Relaxed point defects in Ag2HgGeTe2S2 (C2)

Each is one defect in a periodic cell, named by the atoms that it adds and removes. Nearby atoms may have rearranged, and its site needn't be the most stable one. Unless it was free, the lattice is the bulk crystal's, which may come from another functional.

Ag in place of one Te atom (Ag13Ge6Hg6S12Te11, charge -2, atomic moments summing to 0.7 μB), loosely relaxed in r2SCAN+rVV10:
48
Lattice="4.1327 -8.8929 5.4029 4.1327 8.8929 5.4029 -5.0205 0 10.7058" pbc="T T T"
S 0.384 -1.517 1.753
Ag 1.7 -2.689 3.576
Ag 2.096 3.082 3.627
Ag 0.207 1.123 4.417
Hg 3.973 5.547 5.406
Hg 4.111 -6.321 5.506
Te 1.451 -0.956 5.724
Hg 4.095 -0.346 5.657
Te 1.764 4.008 6.235
Ag -0.479 0.738 7.124
S -1.913 -1.425 7.329
S 4.741 1.631 7.36
S 4.546 -4.868 7.604
Ge 2.585 -3.432 7.744
Ge 2.932 8.752 8.097
Ge 2.907 2.642 8.165
Ag 5.677 -0.14 8.849
S 1.234 1.382 8.922
S 1.068 -4.661 8.986
Ag -0.764 -2.944 8.987
Ag -0.809 2.933 8.999
Te 3.809 -1.983 9.776
Te -2.82 1.128 9.916
Te 3.887 4.304 9.95
Hg 1.661 5.848 10.636
Hg 2.14 -6.422 10.795
Hg 1.836 -0.445 10.915
Te 5.98 1.039 11.397
Te -0.442 4.172 11.493
Te -0.549 -1.765 11.61
Ag 4.063 -2.789 12.424
Ag 4.322 3.062 12.426
Ag -2.595 -0.005 12.537
S 2.303 1.461 12.719
S 2.122 -4.38 12.849
Ge 0.512 2.622 13.374
Ge 0.329 8.491 13.42
Ge 0.361 -3.243 13.569
S 5.225 -1.405 14.127
S -1.19 1.388 14.108
S -1.429 -4.365 14.305
Ag 3.212 0.083 14.6
Te 1.306 4.229 15.287
Te 1.289 -1.765 15.524
Te 3.654 1.287 17.037
Ag 1.75 3.187 17.842
Ag 1.456 -3.33 17.892
S 2.692 -1.636 19.43

Ag in place of one Hg atom (Ag13Ge6Hg5S12Te12, charge -1), relaxed in r2SCAN+rVV10:
48
Lattice="4.1327 -8.8929 5.4029 4.1327 8.8929 5.4029 -5.0205 0 10.7058" pbc="T T T"
S 0.526 -1.498 1.929
Ag 1.737 -2.818 3.66
Ag 1.697 3.161 3.653
Te -0.252 1.211 4.484
Hg 4.139 -0.399 5.418
Hg 4.137 5.584 5.417
Te 1.872 -1.772 6.261
Te 1.88 4.167 6.251
Ag -0.057 0.175 7.055
S -1.982 -1.501 7.248
S 4.632 -4.473 7.285
S 4.67 1.474 7.302
Ge 2.855 8.53 8.048
Ge 2.902 -3.34 8.096
Ge 2.895 2.595 8.082
S 1.124 1.462 8.837
S 1.103 -4.45 8.854
Ag -0.801 -2.769 9.035
Ag -0.831 3.089 9
Ag 5.884 0.226 9.094
Te -2.792 1.237 9.847
Te 3.905 -1.712 9.89
Te 3.892 4.171 9.915
Hg 1.624 -6.308 10.767
Hg 1.629 -0.39 10.77
Hg 1.623 5.541 10.766
Te -0.652 -1.726 11.614
Te 6.052 1.225 11.648
Te -0.648 4.151 11.588
Ag -2.607 0.224 12.396
Ag 4.069 -2.782 12.457
Ag 4.113 3.083 12.488
S 2.148 -4.444 12.652
S 2.133 1.48 12.659
Ge 0.347 -3.34 13.42
Ge 0.356 2.597 13.433
Ge 0.396 8.529 13.467
S -1.381 -4.482 14.216
S -1.412 1.465 14.204
S 5.236 -1.509 14.254
Ag 3.325 0.183 14.422
Te 1.38 -1.758 15.242
Te 1.37 4.188 15.248
Ag -0.879 -6.235 16.114
Te 3.503 1.188 17.011
Ag 1.529 -2.822 17.836
Ag 1.582 3.148 17.832
S 2.732 -1.511 19.577

Hg in place of one S atom (Ag12Ge6Hg7S11Te12, charge +2), loosely relaxed in r2SCAN+rVV10:
48
Lattice="4.1327 -8.8929 5.4029 4.1327 8.8929 5.4029 -5.0205 0 10.7058" pbc="T T T"
S 0.495 -1.455 1.885
Ag 1.612 -2.747 3.683
Ag 2.071 2.912 4.02
Te -0.288 1.39 4.357
Hg 4.087 5.537 5.493
Hg 4.104 -0.368 5.569
Te 1.749 -1.645 6.213
Te 1.784 4.249 6.345
Ag -0.118 0.41 6.919
S -1.945 -1.414 7.212
Hg 4.851 -4.621 7.305
S 4.649 1.543 7.296
Ge 2.667 -3.187 8.09
Ge 2.858 2.612 8.11
Ge 2.848 8.537 8.06
Ag -0.765 2.968 8.748
S 1.138 1.379 8.843
S 0.999 -4.395 8.901
Ag -0.957 -2.802 8.976
Ag 5.886 0.214 9.014
Te 3.879 -1.671 9.825
Te -2.787 1.283 9.823
Te 3.871 4.199 9.915
Hg 1.604 -6.231 10.84
Hg 1.608 5.559 10.825
Hg 1.648 -0.371 10.944
Te -0.599 3.925 11.491
Te -0.621 -1.819 11.592
Te 5.875 1.181 11.648
Ag -2.561 0.091 12.299
Ag 3.989 -2.581 12.411
Ag 4.061 3.213 12.5
S 2.156 -4.364 12.681
S 2.232 1.457 12.742
Ge 0.4 8.572 13.408
Ge 0.339 -3.334 13.493
Ge 0.419 2.537 13.481
S -1.284 1.25 14.113
S -1.474 -4.411 14.264
S 5.249 -1.507 14.271
Ag 3.249 0.022 14.503
Te 1.313 4.201 15.28
Te 1.293 -1.814 15.411
Hg -1.113 -6.549 15.77
Te 3.496 1.241 16.999
Ag 2.1 -2.894 17.815
Ag 1.605 3.145 17.862
S 2.78 -1.445 19.644

Hg in place of one S atom (Ag12Ge6Hg7S11Te12, charge -2), relaxed in r2SCAN+rVV10:
48
Lattice="4.1327 -8.8929 5.4029 4.1327 8.8929 5.4029 -5.0205 0 10.7058" pbc="T T T"
S 0.406 -1.46 1.932
Ag 1.752 -2.692 3.641
Ag 1.92 2.153 4.189
Te -0.647 1.436 4.397
Hg 3.966 5.665 5.399
Hg 4.096 -0.505 5.754
Hg 4.492 -5.468 6.078
Te 1.72 -1.778 6.231
Te 1.864 4.03 6.244
Ag -0.053 0.333 6.851
S -1.997 -1.404 7.162
S 4.65 1.459 7.384
Ge 2.798 -3.655 7.921
Ge 2.711 8.58 7.976
Ge 2.852 2.567 8.165
Hg 5.731 -4.178 8.385
Ag -0.954 2.754 8.472
S 0.706 -4.283 8.732
S 1.103 1.369 8.829
Ag -1.005 -2.492 9.129
Ag 5.667 -0.071 9.144
Te 3.601 -1.803 9.815
Te -2.919 1.346 9.856
Te 3.947 4.202 9.876
Hg 1.147 -5.934 10.579
Hg 1.699 5.59 10.817
Hg 1.608 -0.313 10.959
Te -0.401 3.775 11.249
Te 6.234 1.269 11.488
Te -0.78 -1.601 11.673
Ag 4.13 -2.802 12.302
Ag 4.249 2.99 12.34
Ag -2.824 0.342 12.439
S 2.058 -4.354 12.575
S 2.259 1.498 12.782
Ge 0.235 -3.314 13.375
Ge 0.438 2.617 13.439
Ge 0.412 8.646 13.446
S -1.482 -4.479 14.114
S -1.071 1.13 14.118
S 5.191 -1.594 14.189
Ag 3.208 -0.057 14.496
Te 1.243 4.325 15.235
Te 1.232 -1.864 15.348
Te 3.428 1.196 16.971
Ag 2.607 -2.862 17.49
Ag 1.485 3.154 17.714
S 2.761 -1.456 19.489

Hg in place of one S atom (Ag12Ge6Hg7S11Te12, charge +1, atomic moments summing to 0.7 μB), loosely relaxed in r2SCAN+rVV10:
48
Lattice="4.1327 -8.8929 5.4029 4.1327 8.8929 5.4029 -5.0205 0 10.7058" pbc="T T T"
S 0.494 -1.415 1.884
Ag 1.631 -2.663 3.7
Ag 2.073 2.808 4.133
Te -0.354 1.415 4.41
Hg 4.044 5.574 5.471
Hg 4.074 -0.445 5.604
Te 1.725 -1.689 6.265
Te 1.784 4.253 6.387
Ag -0.146 0.388 6.955
S -1.985 -1.436 7.173
Hg 4.996 -4.817 7.318
S 4.659 1.523 7.28
Ge 2.748 -3.359 8.044
Ge 2.883 2.596 8.119
Ge 2.849 8.583 8.064
Ag -0.735 2.952 8.666
S 1.175 1.36 8.848
S 0.896 -4.323 8.906
Ag -0.986 -2.639 9.064
Ag 5.819 0.213 9.064
Te 3.866 -1.729 9.825
Te -2.741 1.237 9.773
Te 3.94 4.193 9.891
Hg 1.467 -6.152 10.703
Hg 1.664 5.519 10.781
Hg 1.7 -0.402 10.965
Te -0.543 3.914 11.443
Te 5.928 1.258 11.649
Te -0.637 -1.731 11.66
Ag -2.611 0.207 12.338
Ag 3.955 -2.561 12.438
Ag 4.055 3.233 12.491
S 2.129 -4.373 12.655
S 2.255 1.467 12.765
Ge 0.373 8.551 13.379
Ge 0.327 -3.338 13.481
Ge 0.44 2.562 13.476
S -1.229 1.247 14.144
S -1.492 -4.41 14.237
S 5.268 -1.5 14.267
Ag 3.236 -0.016 14.506
Te 1.296 4.266 15.266
Te 1.287 -1.842 15.41
Hg -1.029 -6.497 15.784
Te 3.454 1.231 16.991
Ag 2.134 -2.935 17.789
Ag 1.58 3.171 17.814
S 2.733 -1.443 19.614

Hg in place of one S atom (Ag12Ge6Hg7S11Te12, charge -1, atomic moments summing to 0.7 μB), relaxed in r2SCAN+rVV10:
48
Lattice="4.1327 -8.8929 5.4029 4.1327 8.8929 5.4029 -5.0205 0 10.7058" pbc="T T T"
S 0.449 -1.427 1.893
Ag 1.732 -2.68 3.616
Te -0.604 1.496 4.346
Ag 1.991 2.254 4.349
Hg 3.981 5.596 5.437
Hg 4.073 -0.483 5.76
Hg 3.982 -5.731 6.067
Te 1.673 -1.736 6.195
Te 1.803 4.115 6.335
Ag -0.046 0.427 6.812
S -1.992 -1.266 7.261
S 4.644 1.531 7.344
Ge 2.716 -3.689 7.761
Ge 2.759 8.567 8.003
Hg 5.71 -4.43 8.073
Ge 2.849 2.595 8.181
Ag -0.855 2.768 8.541
S 0.72 -4.315 8.73
S 1.159 1.304 8.831
Ag 5.708 -0.05 8.983
Ag -1.016 -2.542 9.112
Te 3.75 -1.94 9.652
Te -2.987 1.515 9.917
Te 3.936 4.245 9.893
Hg 1.199 -5.937 10.627
Hg 1.751 -0.475 10.9
Hg 1.747 5.701 10.907
Te -0.316 3.811 11.277
Te 6.002 1.126 11.482
Te -0.674 -1.662 11.667
Ag 4.025 -2.657 12.296
Ag 4.156 3.014 12.343
Ag -2.705 0.297 12.356
S 2.087 -4.364 12.635
S 2.247 1.407 12.757
Ge 0.454 2.556 13.437
Ge 0.273 -3.319 13.455
Ge 0.37 8.749 13.504
S -1.116 1.137 14.128
S -1.478 -4.454 14.183
S 5.222 -1.588 14.201
Ag 3.23 -0.069 14.511
Te 1.247 4.296 15.22
Te 1.239 -1.842 15.41
Te 3.415 1.229 16.97
Ag 2.644 -2.844 17.539
Ag 1.53 3.213 17.744
S 2.787 -1.445 19.543

Hg in place of one Te atom (Ag12Ge6Hg7S12Te11, charge +2), relaxed in r2SCAN+rVV10:
48
Lattice="4.1327 -8.8929 5.4029 4.1327 8.8929 5.4029 -5.0205 0 10.7058" pbc="T T T"
S 0.607 -1.404 1.894
Ag 1.709 -2.91 3.518
Ag 1.601 3.101 3.759
Hg -0.503 1.219 4.627
Hg 4.067 5.607 5.417
Hg 4.13 -0.276 5.457
Te 1.914 -1.821 6.119
Te 1.821 4.212 6.256
S -1.974 -1.456 7.172
Ag 0.051 -0.089 7.282
S 4.699 1.54 7.276
S 4.556 -4.558 7.4
Ge 2.858 8.464 7.896
Ge 2.84 -3.285 8.092
Ge 2.909 2.631 8.059
S 1.075 -4.457 8.813
S 1.14 1.483 8.801
Ag -0.887 -2.821 8.959
Ag 5.93 0.194 8.966
Ag -0.74 3.125 9.089
Te 3.875 -1.643 9.847
Te -2.739 1.258 9.795
Te 3.927 4.163 9.917
Hg 1.63 -0.31 10.836
Hg 1.671 5.39 10.892
Hg 1.304 -5.821 11.054
Te -0.607 -1.789 11.555
Te 5.986 1.232 11.603
Te -0.675 4.175 11.641
Ag -2.425 0.207 12.321
Ag 4.129 -2.589 12.391
Ag 4.006 3.1 12.481
S 2.079 1.479 12.732
S 2.25 -4.308 12.81
Ge 0.383 8.563 13.391
Ge 0.359 -3.241 13.493
Ge 0.303 2.622 13.502
S -1.368 -4.495 14.149
Ag 3.332 -0.111 14.223
S -1.502 1.487 14.226
S 5.382 -1.562 14.275
Te 1.317 4.252 15.285
Te 1.341 -1.744 15.368
Hg -0.877 -6.312 16.038
Te 3.599 1.116 16.797
Ag 1.764 3.021 17.728
Ag 1.459 -2.919 17.907
S 2.749 -1.483 19.531

Hg in place of one Te atom (Ag12Ge6Hg7S12Te11, charge -2), relaxed in r2SCAN+rVV10:
48
Lattice="4.1327 -8.8929 5.4029 4.1327 8.8929 5.4029 -5.0205 0 10.7058" pbc="T T T"
S 0.425 -1.535 1.783
Ge -1.175 -0.171 2.781
Ag 1.596 -2.592 3.71
Ag 1.89 3.246 3.689
Hg 0.771 0.742 4.588
Hg 4.007 -6.338 5.241
Hg 4.115 5.542 5.404
Hg 4.112 -0.235 5.492
Te 1.856 -1.651 6.316
Te 1.796 4.193 6.261
S -1.988 -1.489 7.248
Ag -0.221 0.315 7.268
S 4.672 1.607 7.293
S 4.528 -4.716 7.384
Ge 2.776 -3.439 8.091
Ge 2.876 2.675 8.102
Ag 5.776 0.067 8.904
S 1.192 1.482 8.946
Ag -0.911 2.99 8.945
S 1.088 -4.576 8.954
Ag -0.761 -2.851 8.976
Te 3.916 -1.848 9.861
Te -2.849 1.133 9.875
Te 3.835 4.285 9.926
Hg 1.537 5.768 10.511
Hg 1.758 -0.42 10.866
Hg 2.448 -6.748 10.959
Te 5.968 1.081 11.497
Te -0.548 4.184 11.493
Te -0.611 -1.699 11.596
Ag 4.266 3.118 12.427
Ag 3.85 -2.809 12.483
Ag -2.644 0.076 12.546
S 1.989 -4.441 12.722
S 2.27 1.493 12.667
Ge 0.486 2.652 13.342
Ge 0.305 8.509 13.364
Ge 0.324 -3.238 13.516
S 5.175 -1.434 14.061
S -1.29 1.522 14.111
S -1.507 -4.327 14.226
Ag 3.222 0.126 14.529
Te 1.383 4.199 15.237
Te 1.284 -1.729 15.424
Te 3.613 1.264 16.991
Ag 1.714 3.126 17.81
Ag 1.442 -3.109 17.905
S 2.697 -1.589 19.503

Hg in place of one Te atom (Ag12Ge6Hg7S12Te11, charge +1, atomic moments summing to 0.7 μB), loosely relaxed in r2SCAN+rVV10:
48
Lattice="4.1327 -8.8929 5.4029 4.1327 8.8929 5.4029 -5.0205 0 10.7058" pbc="T T T"
S 0.599 -1.469 1.833
Ag 1.674 -2.909 3.487
Ag 1.693 3.168 3.696
Hg -0.404 1.349 4.832
Hg 4.047 -6.385 5.36
Hg 4.101 5.594 5.447
Hg 4.102 -0.294 5.463
Te 1.865 -1.832 6.109
Te 1.831 4.191 6.243
S -1.972 -1.449 7.169
Ag 0.082 -0.076 7.323
S 4.685 1.542 7.276
S 4.546 -4.557 7.365
Ge 2.835 -3.299 8.094
Ge 2.903 2.638 8.068
Ge 3.009 8.574 8.144
S 1.073 -4.462 8.826
S 1.145 1.497 8.85
Ag -0.863 -2.789 8.946
Ag 5.921 0.212 8.977
Ag -0.757 3.13 9.052
Te 3.892 -1.671 9.819
Te -2.773 1.276 9.794
Te 3.878 4.174 9.92
Hg 1.579 5.543 10.688
Hg 1.663 -0.345 10.839
Hg 1.458 -5.966 11.009
Te -0.606 -1.768 11.564
Te -0.653 4.172 11.612
Te 5.983 1.107 11.651
Ag -2.496 0.181 12.334
Ag 4.082 -2.647 12.38
Ag 4.127 3.05 12.459
S 2.119 1.486 12.702
S 2.214 -4.309 12.799
Ge 0.385 8.545 13.407
Ge 0.336 -3.266 13.483
Ge 0.328 2.609 13.451
S -1.392 -4.493 14.177
S 5.331 -1.535 14.199
S -1.486 1.474 14.187
Ag 3.315 -0.036 14.288
Te 1.324 4.23 15.239
Te 1.316 -1.741 15.348
Te 3.532 1.129 16.87
Ag 1.696 3.094 17.737
Ag 1.466 -2.942 17.896
S 2.741 -1.496 19.524

Hg in place of one Te atom (Ag12Ge6Hg7S12Te11, charge -1, atomic moments summing to 0.6 μB), loosely relaxed in r2SCAN+rVV10:
48
Lattice="4.1327 -8.8929 5.4029 4.1327 8.8929 5.4029 -5.0205 0 10.7058" pbc="T T T"
S 0.52 -1.596 1.71
Ag 1.646 -2.701 3.628
Ag 1.777 3.26 3.63
Hg 0.282 0.934 4.614
Hg 4.01 -6.337 5.271
Hg 4.049 5.453 5.346
Hg 4.1 -0.24 5.459
Te 1.8 -1.603 6.183
Te 1.772 4.132 6.251
S 4.505 -4.609 7.307
S -2.018 -1.53 7.26
S 4.703 1.592 7.275
Ag -0.174 0.191 7.359
Ge 2.752 -3.347 8.046
Ge 2.898 2.642 8.084
Ge 3.072 8.622 8.051
S 1.126 -4.55 8.919
Ag -0.725 -2.836 8.957
Ag 5.804 0.153 8.961
S 1.223 1.469 8.973
Ag -0.867 2.97 8.956
Te 3.934 -1.803 9.811
Te -2.841 1.145 9.857
Te 3.888 4.235 9.9
Hg 1.577 5.655 10.562
Hg 1.793 -0.425 10.893
Hg 2.263 -6.753 11.408
Te -0.586 4.141 11.512
Te -0.561 -1.732 11.575
Te 5.964 1.117 11.568
Ag -2.567 0.065 12.45
Ag 4.035 -2.663 12.473
Ag 4.184 3.135 12.459
S 2.219 1.477 12.703
S 2.154 -4.314 12.766
Ge 0.412 2.608 13.388
Ge 0.289 8.474 13.389
Ge 0.366 -3.239 13.502
S -1.422 1.515 14.132
S -1.436 -4.376 14.196
S 5.31 -1.399 14.167
Ag 3.269 0.093 14.5
Te 1.358 4.21 15.205
Te 1.303 -1.703 15.405
Te 3.595 1.26 16.997
Ag 1.694 3.178 17.759
Ag 1.48 -3.089 17.883
S 2.659 -1.574 19.523

Hg in place of one Ag atom (Ag11Ge6Hg7S12Te12, charge +1), loosely relaxed in r2SCAN+rVV10:
48
Lattice="4.1327 -8.8929 5.4029 4.1327 8.8929 5.4029 -5.0205 0 10.7058" pbc="T T T"
S 0.558 -1.488 1.906
Ag 1.665 -2.798 3.701
Ag 1.703 3.18 3.698
Te -0.233 1.24 4.497
Hg 4.038 -6.229 5.457
Hg 4.141 -0.467 5.518
Te 1.842 -1.777 6.286
Te 1.859 4.189 6.283
Ag -0.071 0.193 7.063
S -2.002 -1.465 7.233
S 4.663 -4.43 7.317
S 4.647 1.481 7.285
Ge 2.866 -3.346 8.104
Ge 2.871 2.586 8.083
Ge 2.901 8.541 8.092
S 1.106 -4.493 8.866
Ag -0.854 -2.887 8.879
S 1.092 1.465 8.85
Ag -0.72 3.227 9.037
Ag 5.813 0.187 9.054
Te -2.829 1.347 9.779
Te 3.903 -1.766 9.908
Te 3.88 4.162 9.911
Hg 1.617 -6.333 10.775
Hg 1.666 -0.353 10.758
Hg 1.614 5.527 10.754
Te -0.58 -1.877 11.509
Te -0.668 4.194 11.631
Te 5.981 1.175 11.655
Hg -2.405 0.144 12.244
Ag 4.041 -2.785 12.508
Ag 4.066 3.122 12.488
S 2.131 -4.46 12.68
S 2.13 1.458 12.659
Ge 0.356 2.588 13.41
Ge 0.343 8.502 13.427
Ge 0.377 -3.334 13.488
S -1.427 -4.431 14.205
S -1.429 1.442 14.198
S 5.267 -1.495 14.254
Ag 3.384 0.21 14.421
Te 1.387 -1.703 15.247
Te 1.364 4.141 15.251
Hg -0.902 5.512 16.087
Te 3.476 1.21 17.02
Ag 1.539 -2.741 17.828
Ag 1.557 3.147 17.843
S 2.716 -1.491 19.636

Hg in place of one Ge atom (Ag12Ge5Hg7S12Te12, charge -2), loosely relaxed in r2SCAN+rVV10:
48
Lattice="4.1327 -8.8929 5.4029 4.1327 8.8929 5.4029 -5.0205 0 10.7058" pbc="T T T"
S 0.475 -1.458 1.859
Ag 1.753 -2.77 3.555
Ag 1.767 3.046 3.736
Te -0.413 1.374 4.509
Hg 4.115 -0.51 5.421
Hg 3.992 5.512 5.407
Te 1.806 -1.74 6.101
Te 1.784 4.116 6.318
Ag -0.009 0.194 6.971
S -1.982 -1.467 7.23
S 5.03 -4.48 7.303
S 4.642 1.428 7.293
Hg 2.873 -3.508 8.118
Ge 2.871 2.533 8.089
Ge 2.878 8.598 8.081
S 0.711 -4.512 8.866
S 1.093 1.423 8.857
Ag -0.761 3.197 8.981
Ag -0.954 -2.664 9.117
Ag 5.789 0.203 9.153
Te -2.641 1.154 9.797
Te 3.961 4.144 9.834
Te 3.939 -1.699 10.07
Hg 1.298 -6.247 10.576
Hg 1.624 -0.492 10.766
Hg 1.76 5.518 10.785
Te 6.181 1.359 11.634
Te -0.555 4.208 11.571
Te -0.69 -1.735 11.688
Ag -2.642 0.228 12.445
Ag 4.017 3.034 12.396
S 2.098 -4.497 12.61
Ag 4.033 -2.787 12.592
S 2.09 1.444 12.651
Ge 0.366 -3.367 13.434
Ge 0.363 2.611 13.438
Ge 0.363 8.505 13.438
S -1.364 -4.505 14.247
S -1.357 1.427 14.208
S 5.284 -1.461 14.298
Ag 3.403 0.245 14.394
Te 1.415 -1.707 15.159
Te 1.285 4.217 15.297
Hg -0.56 -6.236 16.326
Te 3.363 1.128 17.06
Ag 1.694 -2.655 17.715
Ag 1.506 3.172 17.88
S 2.716 -1.486 19.629

Hg in place of one Ge atom (Ag12Ge5Hg7S12Te12, charge -1, atomic moments summing to 0.7 μB), loosely relaxed in r2SCAN+rVV10:
48
Lattice="4.1327 -8.8929 5.4029 4.1327 8.8929 5.4029 -5.0205 0 10.7058" pbc="T T T"
S 0.499 -1.459 1.856
Ag 1.735 -2.877 3.498
Ag 1.747 3.049 3.704
Te -0.399 1.338 4.488
Hg 4.029 5.555 5.382
Te 1.785 -1.696 6.012
Te 1.828 4.115 6.286
Ag -0.019 0.203 6.967
S -1.989 -1.452 7.24
S 4.984 -4.443 7.326
S 4.626 1.383 7.307
Hg 2.874 -3.312 8.109
Ge 2.873 2.534 8.086
Ge 2.878 8.548 8.078
S 0.76 -4.458 8.848
S 1.103 1.398 8.844
Ag -0.72 3.167 8.89
Ag -1.019 -2.727 9.103
Ag 5.777 0.221 9.185
Te -2.649 1.194 9.802
Te 3.93 4.137 9.857
Te 3.958 -1.67 10.169
Hg 1.315 -6.246 10.518
Hg 1.613 -0.475 10.829
Hg 1.728 5.542 10.796
Te -0.565 4.164 11.536
Te -0.696 -1.736 11.676
Te 6.168 1.341 11.668
Ag -2.631 0.249 12.429
Ag 4.03 3.061 12.431
S 2.086 -4.502 12.587
Ag 4.048 -2.909 12.659
S 2.105 1.462 12.66
Ge 0.365 -3.357 13.427
Ge 0.369 2.623 13.438
Ge 0.365 8.542 13.437
S -1.359 1.443 14.201
S -1.354 -4.51 14.256
S 5.263 -1.467 14.295
Ag 3.387 0.253 14.411
Te 1.428 -1.728 15.173
Te 1.298 4.165 15.346
Hg -0.89 -0.504 16.047
Hg -0.57 -6.232 16.361
Te 3.38 1.166 17.049
Ag 1.74 -2.716 17.74
Ag 1.458 3.111 17.982
S 2.715 -1.456 19.618

Ge in place of one S atom (Ag12Ge7Hg6S11Te12, charge -2), relaxed in r2SCAN+rVV10:
48
Lattice="4.1327 -8.8929 5.4029 4.1327 8.8929 5.4029 -5.0205 0 10.7058" pbc="T T T"
S 0.486 -1.557 1.945
Ag 1.702 2.65 3.558
Ag 1.753 -2.891 3.66
Te -0.406 1.092 4.59
Hg 4.087 5.575 5.362
Hg 4.456 -6.05 5.952
Te 1.907 3.997 6.046
Te 1.944 -1.818 6.265
S -2.015 -1.504 7.186
Ag 0.06 0.013 7.174
S 4.626 1.493 7.351
Ge 5.095 -4.278 7.631
Ge 2.844 2.659 8.096
Ge 2.821 8.476 8.054
Ge 2.89 -3.454 8.165
S 1.01 1.596 8.834
S 0.935 -4.388 8.874
Ag -0.951 -2.694 9.064
Ag 5.712 0.032 9.06
Ag -0.88 3.329 9.08
Te -2.7 1.217 9.818
Te 3.642 -1.654 9.975
Te 3.862 4.203 9.956
Hg 1.482 -6.268 10.635
Hg 1.406 -0.254 10.759
Hg 1.537 5.499 10.757
Te -0.785 -1.708 11.63
Te 6.184 1.178 11.569
Te -0.764 4.252 11.686
Ag 4.215 -2.997 12.337
Ag -2.77 0.288 12.441
Ag 4.283 2.981 12.48
S 2.103 -4.481 12.567
S 2.122 1.593 12.57
Ge 0.343 -3.329 13.347
Ge 0.328 2.606 13.432
Ge 0.41 8.571 13.431
S -1.325 -4.489 14.218
S 5.168 -1.561 14.16
S -1.243 1.242 14.219
Ag 3.491 0.399 14.28
Te 1.555 -1.665 14.997
Te 1.339 4.16 15.277
Hg -0.695 -0.589 16.3
Te 3.417 1.154 16.977
Ag 1.455 -2.321 17.653
Ag 1.545 3.158 17.892
S 2.769 -1.458 19.582

Ge in place of one S atom (Ag12Ge7Hg6S11Te12, charge -1, atomic moments summing to 0.6 μB), loosely relaxed in r2SCAN+rVV10:
48
Lattice="4.1327 -8.8929 5.4029 4.1327 8.8929 5.4029 -5.0205 0 10.7058" pbc="T T T"
S 0.483 -1.507 1.982
Ag 1.769 -2.914 3.623
Ag 1.816 2.737 3.666
Te -0.435 1.269 4.484
Hg 4.155 5.568 5.435
Hg 4.244 -0.528 5.592
Hg 4.483 -6.24 5.906
Te 1.898 4.098 6.145
Te 1.887 -1.802 6.227
Ag 0.014 0.15 6.988
S -1.983 -1.476 7.152
S 4.656 1.497 7.312
Ge 4.979 -4.388 7.524
Ge 2.814 -3.447 8.099
Ge 2.858 2.607 8.072
Ge 2.79 8.513 8.051
S 0.886 -4.381 8.829
S 1.04 1.531 8.791
Ag 5.707 0.001 9.012
Ag -0.821 3.289 9.016
Ag -0.941 -2.632 9.061
Te -2.633 1.187 9.79
Te 3.672 -1.703 9.919
Te 3.857 4.187 9.887
Hg 1.411 -6.191 10.681
Hg 1.583 5.526 10.728
Hg 1.431 -0.328 10.76
Te 6.122 1.168 11.531
Te -0.66 4.207 11.641
Te -0.782 -1.739 11.681
Ag 4.149 -2.883 12.396
Ag -2.763 0.297 12.443
Ag 4.243 3.014 12.419
S 2.103 -4.434 12.595
S 2.155 1.53 12.581
Ge 0.33 -3.338 13.422
Ge 0.388 2.603 13.424
Ge 0.431 8.569 13.408
S 5.155 -1.511 14.216
S -1.217 1.263 14.195
S -1.322 -4.536 14.274
Ag 3.317 0.281 14.375
Te 1.455 -1.755 15.196
Te 1.381 4.192 15.254
Te 3.406 1.187 17.019
Ag 1.609 -2.545 17.847
Ag 1.531 3.235 17.876
S 2.82 -1.426 19.664

Ge in place of one Te atom (Ag12Ge7Hg6S12Te11, charge -2), loosely relaxed in r2SCAN+rVV10:
48
Lattice="4.1327 -8.8929 5.4029 4.1327 8.8929 5.4029 -5.0205 0 10.7058" pbc="T T T"
S 0.401 -1.585 1.709
Ag 1.7 -2.716 3.521
Ag 1.681 2.97 3.676
Ge 0.129 1.061 4.365
Hg 3.975 5.464 5.273
Hg 3.917 -0.25 5.448
Hg 4.213 -6.203 5.662
Te 1.276 -1.046 5.724
Te 1.796 4.063 6.281
Ag -0.483 0.736 7.114
S 4.727 -4.456 7.448
S -1.929 -1.464 7.39
S 4.678 1.52 7.379
Ge 2.673 -3.308 7.798
Ge 2.897 2.63 8.167
Ge 2.965 8.541 8.167
S 1.182 1.431 8.931
S 1.262 -4.687 9.026
Ag -0.711 -3.092 8.972
Ag -0.831 3.019 8.998
Ag 5.721 0.107 9.181
Te 3.87 -1.895 9.84
Te -2.835 1.191 9.898
Te 3.932 4.242 9.97
Hg 1.694 5.742 10.728
Hg 2.072 -6.588 10.753
Hg 1.76 -0.477 10.847
Te -0.598 -1.806 11.542
Te -0.513 4.225 11.506
Te 6.078 1.203 11.703
Ag -2.602 -0.033 12.446
Ag 4.034 -2.824 12.456
S 2.231 1.482 12.646
Ag 4.158 3.194 12.551
S 2.081 -4.419 12.77
Ge 0.44 2.626 13.34
Ge 0.331 8.506 13.444
Ge 0.331 -3.269 13.499
S -1.335 1.49 14.017
S 5.215 -1.485 14.197
S -1.441 -4.382 14.292
Ag 3.326 0.195 14.504
Te 1.202 -1.571 15.3
Te 1.315 4.143 15.284
Te 3.589 1.261 17.041
Ag 1.591 -2.843 17.694
Ag 1.639 3.125 17.908
S 2.668 -1.531 19.532
